Relaxed structures from a DFT study of interstitial C at the asymmetric 61.9° grain boundary (1 -5 5)/(-7 -1 1) (Σ17) in fluorite CoSi2

They can include metastable forms and reference structures, such as a clean host or a free molecule. Learned potentials proposed many of the starting structures, and made any amorphous part.

The boundary with its guest (C2Co78Si156), relaxed in r2SCAN:
236
Lattice="7.5173 0 0.0012 1.8793 13.4211 0.0013 -3.6732 6.4723 29.5075" pbc="T T T"
Si 3.763 1.317 0.232
Si 7.519 1.318 0.232
Co 1.882 2.677 0.414
Co 5.641 2.676 0.435
Si 3.76 4.007 0.716
Si 7.519 4.009 0.715
Si 3.761 6.582 0.983
Si 7.521 6.583 0.98
Co 1.884 7.903 1.012
Co 5.639 7.902 1.006
Si 3.76 9.215 1.238
Si 7.521 9.21 1.251
Si 7.521 11.745 1.671
Si 3.762 11.753 1.662
Co 1.875 13.054 1.87
Co 5.646 13.055 1.87
Si 1.88 0.986 1.982
Si 5.639 0.998 2.013
Si 1.886 3.741 2.446
Si 5.641 3.746 2.466
Si 1.886 6.505 2.843
Si 5.638 6.507 2.84
Co 3.762 5.164 2.866
Co 7.523 5.169 2.863
Si 1.89 9.031 2.909
Si 5.639 9.034 2.899
Co 7.521 10.148 3.489
Co 3.765 10.17 3.467
Si 1.88 11.557 3.575
Si 5.65 11.56 3.576
Si 1.877 14.122 3.88
Si 5.655 14.123 3.88
Co 1.884 1.994 4.003
Co 5.642 2.02 4.068
Si -0.001 3.29 4.168
Si 3.761 3.295 4.188
Si 3.759 6.681 4.591
Si 7.525 6.713 4.567
Co 1.889 7.987 4.841
Co 5.644 7.982 4.828
Si 3.77 11.348 5.382
Si 7.533 11.365 5.383
Si 3.775 13.878 5.644
Si 1.875 3.583 5.708
Si 5.639 3.571 5.806
Co 0.016 4.879 5.777
Co 3.732 4.852 5.843
Co 1.887 12.599 5.797
Co 5.661 12.592 5.801
Si 7.534 13.983 5.751
Si 3.758 8.963 6.048
Si 7.528 8.971 6.046
Si 5.632 6.124 6.235
Si 1.876 6.151 6.286
Si 1.891 10.619 6.936
Si 5.648 10.607 6.921
Co 5.638 8.444 7.336
Si 1.899 2.135 7.435
Co 1.885 8.442 7.389
Si 1.809 14.143 7.577
Si 5.771 14.107 7.579
Si 5.693 2.533 7.836
Si -0.008 4.717 8.014
Si 3.367 4.559 8.151
Co 5.677 12.121 8.483
Co 1.899 12.16 8.488
Si 5.631 6.514 8.617
Si 1.873 6.5 8.692
C 2.054 3.27 8.823
Si -0.007 8.256 8.841
Si 3.774 8.246 8.851
Co 3.892 2.41 9.125
Co 0.103 2.591 9.054
Si 1.901 10.012 9.323
Si 5.659 9.991 9.315
Co 5.679 4.311 9.525
Si 3.791 11.908 9.714
Si 7.552 11.901 9.73
Co -0.021 6.126 9.846
Co 3.798 6.099 9.855
Si 5.699 13.727 10.125
Si 1.943 13.786 10.115
Si 7.61 15.538 10.486
Si 3.834 15.683 10.527
Co 0.025 9.743 10.586
Co 3.781 9.753 10.587
Si 3.768 4.042 10.935
Si 0.098 4.063 10.917
Si 1.897 5.883 11.226
Si 5.66 5.958 11.283
Co 3.813 13.546 11.374
Co 7.585 13.49 11.408
Si 0.023 7.695 11.593
Si 3.786 7.693 11.584
Si 1.908 9.54 11.935
Si 5.664 9.544 11.934
Co 5.696 3.789 12.094
Co 1.927 3.773 12.191
Si 0.046 11.353 12.281
Si 3.804 11.386 12.268
Si 1.945 13.23 12.7
Si 5.687 13.233 12.692
Co 1.906 7.447 12.884
Co 5.664 7.478 12.924
Si 3.813 15.077 13.107
Si 7.569 15.087 13.067
Si 0.032 3.506 13.47
Si 3.824 3.505 13.469
Co 1.934 11.12 13.594
Co 5.677 11.125 13.594
Si 1.919 5.353 13.846
Si 5.677 5.353 13.826
Si 0.035 7.202 14.216
Si 3.784 7.202 14.215
Co 1.917 14.814 14.373
Co 5.706 14.813 14.374
Si 1.925 9.028 14.576
Si 5.679 9.045 14.6
Si 0.049 10.85 14.908
Si 3.804 10.868 14.932
Co 0.022 5.082 15.134
Co 3.812 5.081 15.135
Si 1.944 12.694 15.293
Si 5.693 12.694 15.292
Si 0.051 14.542 15.682
Si 3.81 14.543 15.661
Co 0.051 8.771 15.913
Co 3.794 8.776 15.914
Si 1.904 16.39 16.039
Si 5.696 16.39 16.038
Si -1.841 4.808 16.441
Si 1.915 4.819 16.401
Co 0.064 12.418 16.584
Co 3.822 12.449 16.624
Si 0.041 6.662 16.815
Si 3.784 6.666 16.808
Si 1.924 8.51 17.24
Si 5.682 8.542 17.227
Co 3.801 16.123 17.317
Co 0.032 16.106 17.414
Si 0.065 10.352 17.573
Si 3.82 10.355 17.573
Si 1.942 12.202 17.923
Si 5.705 12.2 17.915
Co 1.916 6.35 18.134
Co -1.856 6.406 18.1
Si 0.068 13.937 18.225
Si 3.831 14.013 18.281
Si 5.63 15.832 18.591
Si 1.96 15.854 18.573
Co 1.947 10.143 18.921
Co 5.703 10.152 18.921
Si 1.894 4.213 18.981
Si -1.881 4.358 19.021
Si 3.785 6.11 19.393
Si 0.029 6.169 19.383
Co 1.931 13.797 19.653
Co 5.749 13.769 19.662
Si -1.824 7.995 19.778
Si 1.937 7.987 19.794
Co 0.049 15.584 19.983
Si 0.069 9.905 20.193
Si 3.828 9.884 20.184
Co 1.836 17.485 20.382
Co 5.626 17.304 20.454
Si 1.955 11.649 20.657
Si 5.735 11.64 20.667
C 3.67 16.623 20.687
Si 3.855 13.396 20.815
Si 0.097 13.381 20.891
Co 3.829 7.735 21.02
Co 0.051 7.774 21.025
Si 2.362 15.336 21.357
Si 5.736 15.179 21.493
Si 0.035 17.363 21.672
Si -0.043 5.788 21.929
Si 3.92 5.753 21.931
Co 3.844 11.453 22.119
Si 3.829 17.76 22.072
Co 0.09 11.452 22.172
Si 0.08 9.288 22.587
Si 3.837 9.276 22.572
Si 3.853 13.744 23.222
Si 0.096 13.771 23.273
Si -1.799 10.924 23.462
Si 1.97 10.932 23.459
Co 0.067 7.303 23.707
Co 3.842 7.297 23.711
Co 1.996 15.043 23.664
Co 5.712 15.017 23.73
Si 0.09 16.324 23.702
Si -1.806 5.912 23.756
Si 3.853 16.312 23.8
Si 1.954 6.017 23.864
Si -1.805 8.53 24.125
Si 1.958 8.547 24.126
Co 0.084 11.914 24.68
Co 3.839 11.908 24.666
Si -1.796 13.183 24.941
Si 1.969 13.214 24.917
Si 1.967 16.6 25.32
Si 5.729 16.605 25.34
Co 0.087 17.875 25.439
Co 3.844 17.901 25.505
Si 0.073 5.772 25.627
Si 3.852 5.773 25.628
Si 0.078 8.335 25.931
Si 3.849 8.339 25.933
Co -1.793 9.748 26.019
Co 1.963 9.726 26.04
Si 0.089 10.862 26.609
Si 3.838 10.865 26.598
Co -1.795 14.726 26.645
Co 1.967 14.732 26.642
Si 0.091 13.389 26.668
Si 3.842 13.39 26.664
Si 0.088 16.149 27.042
Si 3.843 16.154 27.062
Si 0.089 18.898 27.495
Si 3.848 18.91 27.526
Co 0.082 6.84 27.638
Co 3.853 6.842 27.638
Si 1.966 8.143 27.845
Si -1.792 8.151 27.836
Si -1.792 10.685 28.257
Si 1.968 10.68 28.269
Co 0.089 11.993 28.501
Co 3.845 11.993 28.495
Si -1.793 13.313 28.528
Si 1.967 13.313 28.524
Si -1.791 15.886 28.792
Si 1.968 15.889 28.791
Co 0.087 17.22 29.073
Co 3.846 17.218 29.093
Si -1.791 18.578 29.276
Si 1.966 18.578 29.276
